Relaxed structures from a DFT study of these cases:
- a 2-atom Cu cluster on Pt(111)
- a single Cu adatom on Pt(111)
- a 3-atom Cu cluster on Pt(111)
- a 4-atom Cu cluster on Pt(111)
- a 5-atom Cu cluster on Pt(111)
- a 6-atom Cu cluster on Pt(111)

They can include metastable forms and reference structures, such as a clean host or a free molecule. Learned potentials proposed many of the starting structures, and made any amorphous part.

A slab (Cu3Pt64), relaxed in PBEsol with the first 32 atoms held:
67
Lattice="11.0829 0 0 5.5415 9.5981 0 0 0 25.2529" pbc="T T F"
Pt 1.386 0.799 1.996
Pt 4.156 0.799 1.996
Pt 6.927 0.799 1.996
Pt 9.698 0.799 1.996
Pt 2.771 3.199 1.996
Pt 5.542 3.199 1.996
Pt 8.312 3.199 1.996
Pt 11.083 3.199 1.996
Pt 4.156 5.599 1.996
Pt 6.927 5.599 1.996
Pt 9.698 5.599 1.996
Pt 12.469 5.599 1.996
Pt 5.542 7.998 1.996
Pt 8.312 7.998 1.996
Pt 11.083 7.998 1.996
Pt 13.853 7.998 1.996
Pt 2.771 1.6 4.258
Pt 5.542 1.6 4.258
Pt 8.312 1.6 4.258
Pt 11.083 1.6 4.258
Pt 4.156 4 4.258
Pt 6.927 4 4.258
Pt 9.698 4 4.258
Pt 12.469 4 4.258
Pt 5.542 6.399 4.258
Pt 8.312 6.399 4.258
Pt 11.083 6.399 4.258
Pt 13.853 6.399 4.258
Pt 6.927 8.799 4.258
Pt 9.698 8.799 4.258
Pt 12.469 8.799 4.258
Pt 15.239 8.799 4.258
Pt 0.007 0.002 6.497
Pt 2.781 0.009 6.507
Pt 5.54 0.008 6.508
Pt 8.315 0.002 6.497
Pt 1.396 2.406 6.493
Pt 4.161 2.401 6.506
Pt 6.925 2.406 6.493
Pt 9.702 2.406 6.497
Pt 2.774 4.803 6.507
Pt 5.546 4.802 6.506
Pt 8.309 4.805 6.507
Pt 11.095 4.805 6.507
Pt 4.16 7.195 6.493
Pt 6.929 7.193 6.507
Pt 9.702 7.202 6.509
Pt 12.474 7.194 6.508
Pt 9.704 5.504 8.733
Pt 8.232 8.053 8.733
Pt 11.176 8.053 8.735
Pt 1.374 0.835 8.777
Pt 6.953 0.835 8.777
Pt 9.705 0.805 8.777
Pt 4.164 0.852 8.833
Pt 2.785 3.209 8.786
Pt 5.542 3.208 8.787
Pt 8.303 3.173 8.777
Pt 11.107 3.173 8.777
Pt 4.163 5.597 8.787
Pt 6.892 5.58 8.833
Pt 12.516 5.581 8.833
Pt 5.513 8.005 8.777
Pt 13.896 8.006 8.778
Cu 8.449 6.479 10.65
Cu 10.955 6.479 10.651
Cu 9.702 8.649 10.651

A slab (Cu3Pt64), relaxed in RPBE with the first 32 atoms held:
67
Lattice="11.2939 0 0 5.6469 9.7808 0 0 0 25.7336" pbc="T T F"
Pt 1.412 0.815 2.034
Pt 4.235 0.815 2.034
Pt 7.059 0.815 2.034
Pt 9.883 0.815 2.034
Pt 2.824 3.26 2.034
Pt 5.647 3.26 2.034
Pt 8.471 3.26 2.034
Pt 11.294 3.26 2.034
Pt 4.235 5.705 2.034
Pt 7.059 5.705 2.034
Pt 9.883 5.705 2.034
Pt 12.706 5.705 2.034
Pt 5.647 8.15 2.034
Pt 8.471 8.15 2.034
Pt 11.294 8.15 2.034
Pt 14.117 8.15 2.034
Pt 2.824 1.631 4.339
Pt 5.647 1.631 4.339
Pt 8.471 1.631 4.339
Pt 11.294 1.631 4.339
Pt 4.235 4.076 4.339
Pt 7.059 4.076 4.339
Pt 9.883 4.076 4.339
Pt 12.706 4.076 4.339
Pt 5.647 6.521 4.339
Pt 8.471 6.521 4.339
Pt 11.294 6.521 4.339
Pt 14.117 6.521 4.339
Pt 7.059 8.966 4.339
Pt 9.883 8.966 4.339
Pt 12.706 8.966 4.339
Pt 15.529 8.966 4.339
Pt 11.288 0.002 6.619
Pt 4.238 2.443 6.615
Pt 7.065 2.449 6.624
Pt 9.875 2.445 6.634
Pt 12.703 2.444 6.614
Pt 5.652 4.896 6.609
Pt 8.477 4.88 6.628
Pt 11.295 4.89 6.619
Pt 14.117 4.892 6.614
Pt 7.067 7.331 6.61
Pt 9.895 7.335 6.628
Pt 12.702 7.341 6.634
Pt 15.524 7.339 6.619
Pt 8.468 9.773 6.609
Pt 11.294 9.773 6.624
Pt 14.12 9.779 6.628
Pt 1.428 0.811 8.934
Pt 4.2 0.816 8.932
Pt 6.993 0.853 8.896
Pt 2.819 3.262 8.937
Pt 5.628 3.289 8.932
Pt 11.306 3.263 8.942
Pt 4.246 5.692 8.934
Pt 7.068 5.707 8.938
Pt 9.885 5.704 8.945
Pt 12.709 5.693 8.942
Pt 5.67 8.137 8.929
Pt 8.474 8.142 8.938
Pt 9.939 0.802 8.953
Pt 8.484 3.286 9.004
Pt 11.279 8.126 9.004
Pt 14.157 8.108 8.954
Cu 8.414 1.522 10.922
Cu 12.77 9.069 10.922
Cu 7.871 0.346 12.918

A slab (Cu3Pt64), relaxed in PBEsol with the first 32 atoms held:
67
Lattice="11.0829 0 0 5.5415 9.5981 0 0 0 25.2529" pbc="T T F"
Pt 1.386 0.799 1.996
Pt 4.156 0.799 1.996
Pt 6.927 0.799 1.996
Pt 9.698 0.799 1.996
Pt 2.771 3.199 1.996
Pt 5.542 3.199 1.996
Pt 8.312 3.199 1.996
Pt 11.083 3.199 1.996
Pt 4.156 5.599 1.996
Pt 6.927 5.599 1.996
Pt 9.698 5.599 1.996
Pt 12.469 5.599 1.996
Pt 5.542 7.998 1.996
Pt 8.312 7.998 1.996
Pt 11.083 7.998 1.996
Pt 13.853 7.998 1.996
Pt 2.771 1.6 4.258
Pt 5.542 1.6 4.258
Pt 8.312 1.6 4.258
Pt 11.083 1.6 4.258
Pt 4.156 4 4.258
Pt 6.927 4 4.258
Pt 9.698 4 4.258
Pt 12.469 4 4.258
Pt 5.542 6.399 4.258
Pt 8.312 6.399 4.258
Pt 11.083 6.399 4.258
Pt 13.853 6.399 4.258
Pt 6.927 8.799 4.258
Pt 9.698 8.799 4.258
Pt 12.469 8.799 4.258
Pt 15.239 8.799 4.258
Pt 11.08 0.001 6.497
Pt 1.384 2.399 6.495
Pt 4.159 2.398 6.497
Pt 6.932 2.409 6.497
Pt 9.693 2.4 6.512
Pt 2.771 4.8 6.495
Pt 5.546 4.804 6.491
Pt 8.319 4.792 6.505
Pt 11.085 4.798 6.498
Pt 6.935 7.194 6.49
Pt 9.708 7.197 6.505
Pt 12.466 7.203 6.512
Pt 15.237 7.201 6.497
Pt 8.31 9.592 6.491
Pt 11.078 9.59 6.497
Pt 13.858 9.596 6.504
Pt 6.862 0.838 8.708
Pt 1.401 0.797 8.767
Pt 4.126 0.801 8.769
Pt 9.752 0.786 8.782
Pt 2.769 3.201 8.769
Pt 5.526 3.226 8.769
Pt 8.325 3.228 8.824
Pt 11.095 3.202 8.774
Pt 4.167 5.588 8.767
Pt 6.935 5.601 8.769
Pt 9.702 5.598 8.775
Pt 12.473 5.588 8.774
Pt 5.564 7.986 8.761
Pt 8.315 7.991 8.769
Pt 11.066 7.975 8.824
Pt 13.894 7.96 8.782
Cu 8.246 1.495 10.675
Cu 12.527 8.909 10.675
Cu 7.652 0.381 12.601

A slab (Cu4Pt64), relaxed in r2SCAN+rVV10 with the first 32 atoms held:
68
Lattice="11.1036 0 0 5.5518 9.616 0 0 0 25.3" pbc="T T F"
Pt 1.388 0.801 2
Pt 4.164 0.801 2
Pt 6.94 0.801 2
Pt 9.716 0.801 2
Pt 2.776 3.205 2
Pt 5.552 3.205 2
Pt 8.328 3.205 2
Pt 11.104 3.205 2
Pt 4.164 5.609 2
Pt 6.94 5.609 2
Pt 9.716 5.609 2
Pt 12.492 5.609 2
Pt 5.552 8.013 2
Pt 8.328 8.013 2
Pt 11.104 8.013 2
Pt 13.879 8.013 2
Pt 2.776 1.603 4.266
Pt 5.552 1.603 4.266
Pt 8.328 1.603 4.266
Pt 11.104 1.603 4.266
Pt 4.164 4.007 4.266
Pt 6.94 4.007 4.266
Pt 9.716 4.007 4.266
Pt 12.492 4.007 4.266
Pt 5.552 6.411 4.266
Pt 8.328 6.411 4.266
Pt 11.104 6.411 4.266
Pt 13.879 6.411 4.266
Pt 6.94 8.815 4.266
Pt 9.716 8.815 4.266
Pt 12.492 8.815 4.266
Pt 15.267 8.815 4.266
Pt 0.007 -0.001 6.524
Pt 2.764 0.006 6.525
Pt 5.543 0.002 6.521
Pt 8.319 0.006 6.528
Pt 1.392 2.398 6.524
Pt 4.164 2.408 6.521
Pt 6.92 2.392 6.51
Pt 9.73 2.396 6.508
Pt 5.56 4.804 6.534
Pt 8.329 4.831 6.51
Pt 11.094 4.813 6.528
Pt 13.878 4.81 6.514
Pt 6.936 7.21 6.521
Pt 9.709 7.218 6.521
Pt 12.482 7.218 6.507
Pt 15.265 7.213 6.513
Pt 8.319 3.21 8.653
Pt 9.69 0.695 8.792
Pt 4.147 0.797 8.815
Pt 2.789 3.211 8.813
Pt 11.183 3.281 8.794
Pt 4.157 5.611 8.811
Pt 12.506 5.648 8.808
Pt 5.55 7.997 8.812
Pt 8.321 8.028 8.814
Pt 11.085 8.024 8.818
Pt 13.852 7.981 8.807
Pt 1.402 0.792 8.871
Pt 6.888 0.763 8.865
Pt 5.492 3.197 8.855
Pt 6.915 5.664 8.855
Pt 9.722 5.673 8.866
Cu 8.39 1.746 10.707
Cu 10.928 1.703 10.696
Cu 7.104 3.909 10.695
Cu 9.62 3.879 10.707

A slab (Cu4Pt64), relaxed in r2SCAN+rVV10 with the first 32 atoms held:
68
Lattice="11.1036 0 0 5.5518 9.616 0 0 0 25.3" pbc="T T F"
Pt 1.388 0.801 2
Pt 4.164 0.801 2
Pt 6.94 0.801 2
Pt 9.716 0.801 2
Pt 2.776 3.205 2
Pt 5.552 3.205 2
Pt 8.328 3.205 2
Pt 11.104 3.205 2
Pt 4.164 5.609 2
Pt 6.94 5.609 2
Pt 9.716 5.609 2
Pt 12.492 5.609 2
Pt 5.552 8.013 2
Pt 8.328 8.013 2
Pt 11.104 8.013 2
Pt 13.879 8.013 2
Pt 2.776 1.603 4.266
Pt 5.552 1.603 4.266
Pt 8.328 1.603 4.266
Pt 11.104 1.603 4.266
Pt 4.164 4.007 4.266
Pt 6.94 4.007 4.266
Pt 9.716 4.007 4.266
Pt 12.492 4.007 4.266
Pt 5.552 6.411 4.266
Pt 8.328 6.411 4.266
Pt 11.104 6.411 4.266
Pt 13.879 6.411 4.266
Pt 6.94 8.815 4.266
Pt 9.716 8.815 4.266
Pt 12.492 8.815 4.266
Pt 15.267 8.815 4.266
Pt 8.334 0.009 6.519
Pt 11.093 0.009 6.519
Pt 4.162 2.408 6.511
Pt 6.943 2.406 6.509
Pt 9.713 2.401 6.528
Pt 12.484 2.406 6.51
Pt 5.562 4.809 6.519
Pt 8.323 4.808 6.528
Pt 11.103 4.808 6.528
Pt 13.864 4.808 6.519
Pt 6.942 7.199 6.519
Pt 9.714 7.205 6.509
Pt 12.483 7.199 6.519
Pt 15.264 7.21 6.521
Pt 8.322 9.613 6.512
Pt 11.106 9.613 6.511
Pt 4.159 5.514 8.749
Pt 5.627 8.057 8.748
Pt 13.794 8.058 8.749
Pt 1.397 0.825 8.805
Pt 4.155 0.797 8.799
Pt 6.915 0.824 8.806
Pt 2.755 3.175 8.805
Pt 5.558 3.174 8.806
Pt 8.327 3.205 8.812
Pt 11.091 3.207 8.814
Pt 9.711 5.598 8.813
Pt 8.352 8.011 8.805
Pt 11.067 8.011 8.806
Pt 9.709 0.833 8.875
Pt 6.963 5.588 8.875
Pt 12.458 5.591 8.875
Cu 5.429 6.477 10.708
Cu 13.992 6.476 10.708
Cu 15.263 8.676 10.708
Cu 15.262 7.209 12.552

A slab (Cu4Pt64), relaxed in r2SCAN+rVV10 with the first 32 atoms held:
68
Lattice="11.1036 0 0 5.5518 9.616 0 0 0 25.3" pbc="T T F"
Pt 1.388 0.801 2
Pt 4.164 0.801 2
Pt 6.94 0.801 2
Pt 9.716 0.801 2
Pt 2.776 3.205 2
Pt 5.552 3.205 2
Pt 8.328 3.205 2
Pt 11.104 3.205 2
Pt 4.164 5.609 2
Pt 6.94 5.609 2
Pt 9.716 5.609 2
Pt 12.492 5.609 2
Pt 5.552 8.013 2
Pt 8.328 8.013 2
Pt 11.104 8.013 2
Pt 13.879 8.013 2
Pt 2.776 1.603 4.266
Pt 5.552 1.603 4.266
Pt 8.328 1.603 4.266
Pt 11.104 1.603 4.266
Pt 4.164 4.007 4.266
Pt 6.94 4.007 4.266
Pt 9.716 4.007 4.266
Pt 12.492 4.007 4.266
Pt 5.552 6.411 4.266
Pt 8.328 6.411 4.266
Pt 11.104 6.411 4.266
Pt 13.879 6.411 4.266
Pt 6.94 8.815 4.266
Pt 9.716 8.815 4.266
Pt 12.492 8.815 4.266
Pt 15.267 8.815 4.266
Pt 2.778 0.005 6.518
Pt 5.553 0.006 6.518
Pt 4.165 2.407 6.514
Pt 6.949 2.401 6.534
Pt 9.717 2.429 6.507
Pt 12.485 2.401 6.534
Pt 2.779 4.809 6.514
Pt 5.552 4.809 6.514
Pt 8.326 4.808 6.518
Pt 11.109 4.808 6.518
Pt 6.938 7.211 6.518
Pt 9.717 7.213 6.505
Pt 12.496 7.211 6.518
Pt 15.269 7.223 6.534
Pt 5.573 9.606 6.507
Pt 13.86 9.606 6.507
Pt 9.718 0.804 8.642
Pt 1.443 0.796 8.847
Pt 4.165 0.8 8.808
Pt 6.888 0.797 8.847
Pt 2.785 3.212 8.808
Pt 5.542 3.211 8.807
Pt 8.306 3.257 8.848
Pt 11.126 3.257 8.847
Pt 4.164 5.6 8.807
Pt 6.941 5.611 8.807
Pt 9.716 5.622 8.798
Pt 12.49 5.613 8.808
Pt 5.585 7.97 8.848
Pt 8.338 8.009 8.798
Pt 11.096 8.01 8.799
Pt 13.849 7.972 8.847
Cu 8.456 1.531 10.708
Cu 10.979 1.532 10.708
Cu 15.269 8.963 10.708
Cu 9.717 0.803 12.562

A slab (Cu4Pt64), relaxed in RPBE with the first 32 atoms held:
68
Lattice="11.2939 0 0 5.6469 9.7808 0 0 0 25.7336" pbc="T T F"
Pt 1.412 0.815 2.034
Pt 4.235 0.815 2.034
Pt 7.059 0.815 2.034
Pt 9.883 0.815 2.034
Pt 2.824 3.26 2.034
Pt 5.647 3.26 2.034
Pt 8.471 3.26 2.034
Pt 11.294 3.26 2.034
Pt 4.235 5.705 2.034
Pt 7.059 5.705 2.034
Pt 9.883 5.705 2.034
Pt 12.706 5.705 2.034
Pt 5.647 8.15 2.034
Pt 8.471 8.15 2.034
Pt 11.294 8.15 2.034
Pt 14.117 8.15 2.034
Pt 2.824 1.631 4.339
Pt 5.647 1.631 4.339
Pt 8.471 1.631 4.339
Pt 11.294 1.631 4.339
Pt 4.235 4.076 4.339
Pt 7.059 4.076 4.339
Pt 9.883 4.076 4.339
Pt 12.706 4.076 4.339
Pt 5.647 6.521 4.339
Pt 8.471 6.521 4.339
Pt 11.294 6.521 4.339
Pt 14.117 6.521 4.339
Pt 7.059 8.966 4.339
Pt 9.883 8.966 4.339
Pt 12.706 8.966 4.339
Pt 15.529 8.966 4.339
Pt 0.005 0.003 6.63
Pt 2.811 0.008 6.626
Pt 5.641 0.004 6.623
Pt 8.465 0.009 6.635
Pt 1.412 2.441 6.63
Pt 4.238 2.45 6.624
Pt 7.044 2.436 6.619
Pt 9.893 2.44 6.62
Pt 5.656 4.886 6.636
Pt 8.472 4.909 6.619
Pt 11.284 4.891 6.635
Pt 14.115 4.892 6.615
Pt 7.057 7.332 6.624
Pt 9.877 7.34 6.623
Pt 12.696 7.341 6.609
Pt 15.527 7.337 6.615
Pt 8.458 3.268 8.814
Pt 9.859 0.706 8.946
Pt 4.22 0.811 8.946
Pt 2.839 3.268 8.945
Pt 11.377 3.336 8.946
Pt 4.229 5.709 8.944
Pt 12.723 5.744 8.94
Pt 5.649 8.134 8.944
Pt 14.094 8.116 8.94
Pt 8.467 8.166 8.946
Pt 1.429 0.805 9.008
Pt 7.007 0.773 9.004
Pt 5.584 3.253 8.995
Pt 7.034 5.764 8.995
Pt 9.893 5.771 9.004
Pt 11.279 8.16 8.95
Cu 11.133 1.723 10.902
Cu 8.53 1.767 10.914
Cu 7.208 3.989 10.901
Cu 9.793 3.956 10.914

A slab (Cu4Pt64), relaxed in PBEsol with the first 32 atoms held:
68
Lattice="11.0829 0 0 5.5415 9.5981 0 0 0 25.2529" pbc="T T F"
Pt 1.386 0.799 1.996
Pt 4.156 0.799 1.996
Pt 6.927 0.799 1.996
Pt 9.698 0.799 1.996
Pt 2.771 3.199 1.996
Pt 5.542 3.199 1.996
Pt 8.312 3.199 1.996
Pt 11.083 3.199 1.996
Pt 4.156 5.599 1.996
Pt 6.927 5.599 1.996
Pt 9.698 5.599 1.996
Pt 12.469 5.599 1.996
Pt 5.542 7.998 1.996
Pt 8.312 7.998 1.996
Pt 11.083 7.998 1.996
Pt 13.853 7.998 1.996
Pt 2.771 1.6 4.258
Pt 5.542 1.6 4.258
Pt 8.312 1.6 4.258
Pt 11.083 1.6 4.258
Pt 4.156 4 4.258
Pt 6.927 4 4.258
Pt 9.698 4 4.258
Pt 12.469 4 4.258
Pt 5.542 6.399 4.258
Pt 8.312 6.399 4.258
Pt 11.083 6.399 4.258
Pt 13.853 6.399 4.258
Pt 6.927 8.799 4.258
Pt 9.698 8.799 4.258
Pt 12.469 8.799 4.258
Pt 15.239 8.799 4.258
Pt 0.007 -0.001 6.511
Pt 2.759 0.006 6.512
Pt 5.532 0.002 6.508
Pt 8.303 0.006 6.515
Pt 1.389 2.394 6.511
Pt 4.156 2.404 6.509
Pt 6.907 2.388 6.497
Pt 9.712 2.391 6.495
Pt 5.55 4.795 6.521
Pt 8.313 4.822 6.497
Pt 11.073 4.804 6.515
Pt 13.852 4.801 6.501
Pt 6.923 7.196 6.508
Pt 9.691 7.205 6.509
Pt 12.459 7.204 6.494
Pt 15.237 7.199 6.5
Pt 8.303 3.204 8.63
Pt 9.672 0.694 8.769
Pt 1.399 0.791 8.847
Pt 4.139 0.796 8.791
Pt 6.875 0.762 8.842
Pt 2.784 3.205 8.789
Pt 5.482 3.191 8.831
Pt 11.163 3.275 8.771
Pt 4.15 5.6 8.788
Pt 12.483 5.637 8.784
Pt 6.902 5.653 8.832
Pt 9.704 5.663 8.842
Pt 5.54 7.982 8.789
Pt 8.306 8.013 8.79
Pt 11.064 8.009 8.795
Pt 13.826 7.966 8.784
Cu 8.375 1.743 10.679
Cu 10.907 1.7 10.669
Cu 7.091 3.902 10.667
Cu 9.602 3.871 10.68

A slab (Cu4Pt64), relaxed in RPBE with the first 32 atoms held:
68
Lattice="11.2939 0 0 5.6469 9.7808 0 0 0 25.7336" pbc="T T F"
Pt 1.412 0.815 2.034
Pt 4.235 0.815 2.034
Pt 7.059 0.815 2.034
Pt 9.883 0.815 2.034
Pt 2.824 3.26 2.034
Pt 5.647 3.26 2.034
Pt 8.471 3.26 2.034
Pt 11.294 3.26 2.034
Pt 4.235 5.705 2.034
Pt 7.059 5.705 2.034
Pt 9.883 5.705 2.034
Pt 12.706 5.705 2.034
Pt 5.647 8.15 2.034
Pt 8.471 8.15 2.034
Pt 11.294 8.15 2.034
Pt 14.117 8.15 2.034
Pt 2.824 1.631 4.339
Pt 5.647 1.631 4.339
Pt 8.471 1.631 4.339
Pt 11.294 1.631 4.339
Pt 4.235 4.076 4.339
Pt 7.059 4.076 4.339
Pt 9.883 4.076 4.339
Pt 12.706 4.076 4.339
Pt 5.647 6.521 4.339
Pt 8.471 6.521 4.339
Pt 11.294 6.521 4.339
Pt 14.117 6.521 4.339
Pt 7.059 8.966 4.339
Pt 9.883 8.966 4.339
Pt 12.706 8.966 4.339
Pt 15.529 8.966 4.339
Pt 8.478 0.006 6.627
Pt 11.284 0.006 6.627
Pt 7.064 2.449 6.612
Pt 9.882 2.441 6.632
Pt 12.699 2.449 6.612
Pt 4.234 2.45 6.614
Pt 5.656 4.895 6.627
Pt 8.466 4.893 6.632
Pt 11.297 4.893 6.632
Pt 14.107 4.895 6.627
Pt 7.059 7.325 6.627
Pt 9.881 7.329 6.612
Pt 12.704 7.325 6.627
Pt 15.528 7.336 6.629
Pt 8.465 9.778 6.614
Pt 11.297 9.778 6.614
Pt 1.428 0.842 8.938
Pt 4.233 0.815 8.935
Pt 7.039 0.842 8.938
Pt 2.807 3.23 8.938
Pt 5.66 3.231 8.938
Pt 8.475 3.264 8.947
Pt 11.285 3.263 8.947
Pt 4.233 5.612 8.903
Pt 9.88 5.697 8.947
Pt 5.725 8.197 8.903
Pt 8.501 8.152 8.938
Pt 11.259 8.152 8.938
Pt 14.034 8.197 8.903
Pt 9.88 0.846 9.018
Pt 7.084 5.689 9.018
Pt 12.676 5.689 9.018
Cu 5.531 6.586 10.923
Cu 14.229 6.586 10.923
Cu 15.527 8.833 10.923
Cu 15.527 7.335 12.844

A slab (Cu4Pt64), relaxed in PBEsol with the first 32 atoms held:
68
Lattice="11.0829 0 0 5.5415 9.5981 0 0 0 25.2529" pbc="T T F"
Pt 1.386 0.799 1.996
Pt 4.156 0.799 1.996
Pt 6.927 0.799 1.996
Pt 9.698 0.799 1.996
Pt 2.771 3.199 1.996
Pt 5.542 3.199 1.996
Pt 8.312 3.199 1.996
Pt 11.083 3.199 1.996
Pt 4.156 5.599 1.996
Pt 6.927 5.599 1.996
Pt 9.698 5.599 1.996
Pt 12.469 5.599 1.996
Pt 5.542 7.998 1.996
Pt 8.312 7.998 1.996
Pt 11.083 7.998 1.996
Pt 13.853 7.998 1.996
Pt 2.771 1.6 4.258
Pt 5.542 1.6 4.258
Pt 8.312 1.6 4.258
Pt 11.083 1.6 4.258
Pt 4.156 4 4.258
Pt 6.927 4 4.258
Pt 9.698 4 4.258
Pt 12.469 4 4.258
Pt 5.542 6.399 4.258
Pt 8.312 6.399 4.258
Pt 11.083 6.399 4.258
Pt 13.853 6.399 4.258
Pt 6.927 8.799 4.258
Pt 9.698 8.799 4.258
Pt 12.469 8.799 4.258
Pt 15.239 8.799 4.258
Pt 8.318 0.009 6.506
Pt 11.072 0.009 6.506
Pt 4.155 2.403 6.499
Pt 6.93 2.402 6.497
Pt 9.695 2.396 6.515
Pt 12.461 2.402 6.497
Pt 5.552 4.8 6.506
Pt 8.308 4.799 6.515
Pt 11.082 4.799 6.516
Pt 13.838 4.799 6.506
Pt 6.929 7.185 6.506
Pt 9.695 7.191 6.497
Pt 12.46 7.186 6.506
Pt 15.236 7.197 6.508
Pt 8.306 9.595 6.499
Pt 11.085 9.595 6.499
Pt 4.152 5.504 8.726
Pt 5.616 8.042 8.725
Pt 13.768 8.043 8.726
Pt 1.395 0.823 8.782
Pt 4.148 0.796 8.776
Pt 6.902 0.822 8.782
Pt 2.749 3.17 8.782
Pt 5.548 3.168 8.782
Pt 8.312 3.2 8.788
Pt 11.07 3.201 8.79
Pt 9.693 5.588 8.79
Pt 8.337 7.996 8.782
Pt 11.046 7.996 8.782
Pt 9.69 0.832 8.851
Pt 6.95 5.578 8.851
Pt 12.435 5.58 8.851
Cu 5.419 6.465 10.681
Cu 13.966 6.464 10.681
Cu 15.235 8.66 10.681
Cu 15.233 7.196 12.522

A slab (Cu5Pt64), relaxed in r2SCAN+rVV10 with the first 32 atoms held:
69
Lattice="11.1036 0 0 5.5518 9.616 0 0 0 25.3" pbc="T T F"
Pt 1.388 0.801 2
Pt 4.164 0.801 2
Pt 6.94 0.801 2
Pt 9.716 0.801 2
Pt 2.776 3.205 2
Pt 5.552 3.205 2
Pt 8.328 3.205 2
Pt 11.104 3.205 2
Pt 4.164 5.609 2
Pt 6.94 5.609 2
Pt 9.716 5.609 2
Pt 12.492 5.609 2
Pt 5.552 8.013 2
Pt 8.328 8.013 2
Pt 11.104 8.013 2
Pt 13.879 8.013 2
Pt 2.776 1.603 4.266
Pt 5.552 1.603 4.266
Pt 8.328 1.603 4.266
Pt 11.104 1.603 4.266
Pt 4.164 4.007 4.266
Pt 6.94 4.007 4.266
Pt 9.716 4.007 4.266
Pt 12.492 4.007 4.266
Pt 5.552 6.411 4.266
Pt 8.328 6.411 4.266
Pt 11.104 6.411 4.266
Pt 13.879 6.411 4.266
Pt 6.94 8.815 4.266
Pt 9.716 8.815 4.266
Pt 12.492 8.815 4.266
Pt 15.267 8.815 4.266
Pt 2.774 0 6.512
Pt 5.553 0.006 6.528
Pt 8.317 0.019 6.525
Pt 11.095 0.005 6.506
Pt 4.17 2.403 6.528
Pt 6.928 2.398 6.545
Pt 9.709 2.407 6.524
Pt 12.483 2.412 6.527
Pt 2.796 4.798 6.503
Pt 5.562 4.791 6.525
Pt 8.326 4.802 6.524
Pt 11.078 4.794 6.508
Pt 6.939 7.203 6.506
Pt 9.718 7.202 6.527
Pt 12.492 7.235 6.503
Pt 15.266 7.212 6.519
Pt 12.479 5.603 8.644
Pt 1.364 0.775 8.809
Pt 4.151 0.795 8.813
Pt 9.713 0.822 8.819
Pt 2.747 3.107 8.802
Pt 8.313 3.198 8.823
Pt 6.955 5.599 8.819
Pt 4.244 5.671 8.798
Pt 5.599 8.042 8.806
Pt 8.292 8.008 8.809
Pt 11.003 8.039 8.802
Pt 13.972 8.053 8.798
Pt 6.934 0.817 8.883
Pt 5.562 3.194 8.883
Pt 11.056 3.17 8.875
Pt 9.66 5.588 8.875
Cu 3.972 4.129 10.71
Cu 12.553 4.186 10.715
Cu 13.772 6.35 10.72
Cu 11.289 6.376 10.715
Cu 12.5 8.589 10.71

A slab (Cu5Pt64), relaxed in r2SCAN+rVV10 with the first 32 atoms held:
69
Lattice="11.1036 0 0 5.5518 9.616 0 0 0 25.3" pbc="T T F"
Pt 1.388 0.801 2
Pt 4.164 0.801 2
Pt 6.94 0.801 2
Pt 9.716 0.801 2
Pt 2.776 3.205 2
Pt 5.552 3.205 2
Pt 8.328 3.205 2
Pt 11.104 3.205 2
Pt 4.164 5.609 2
Pt 6.94 5.609 2
Pt 9.716 5.609 2
Pt 12.492 5.609 2
Pt 5.552 8.013 2
Pt 8.328 8.013 2
Pt 11.104 8.013 2
Pt 13.879 8.013 2
Pt 2.776 1.603 4.266
Pt 5.552 1.603 4.266
Pt 8.328 1.603 4.266
Pt 11.104 1.603 4.266
Pt 4.164 4.007 4.266
Pt 6.94 4.007 4.266
Pt 9.716 4.007 4.266
Pt 12.492 4.007 4.266
Pt 5.552 6.411 4.266
Pt 8.328 6.411 4.266
Pt 11.104 6.411 4.266
Pt 13.879 6.411 4.266
Pt 6.94 8.815 4.266
Pt 9.716 8.815 4.266
Pt 12.492 8.815 4.266
Pt 15.267 8.815 4.266
Pt 2.763 0.008 6.529
Pt 5.543 0 6.518
Pt 8.322 0.005 6.525
Pt 1.397 2.399 6.524
Pt 4.168 2.412 6.524
Pt 6.916 2.388 6.505
Pt 9.737 2.393 6.503
Pt 2.777 4.81 6.514
Pt 5.565 4.801 6.536
Pt 8.33 4.838 6.505
Pt 11.098 4.812 6.525
Pt 4.164 7.211 6.513
Pt 6.936 7.206 6.524
Pt 9.713 7.22 6.518
Pt 12.486 7.217 6.507
Pt 5.562 9.612 6.523
Pt 8.318 3.212 8.633
Pt 9.695 0.699 8.787
Pt 4.153 0.8 8.809
Pt 2.795 3.209 8.812
Pt 11.183 3.275 8.788
Pt 4.165 5.609 8.81
Pt 12.513 5.643 8.806
Pt 5.558 7.995 8.812
Pt 8.323 8.024 8.809
Pt 11.089 8.021 8.813
Pt 13.861 7.979 8.806
Pt 1.398 0.796 8.877
Pt 6.893 0.762 8.851
Pt 5.51 3.202 8.87
Pt 6.922 5.647 8.87
Pt 9.726 5.67 8.852
Cu 8.377 1.697 10.694
Cu 10.902 1.718 10.723
Cu 7.13 3.896 10.742
Cu 9.658 3.915 10.695
Cu 8.518 3.093 12.55
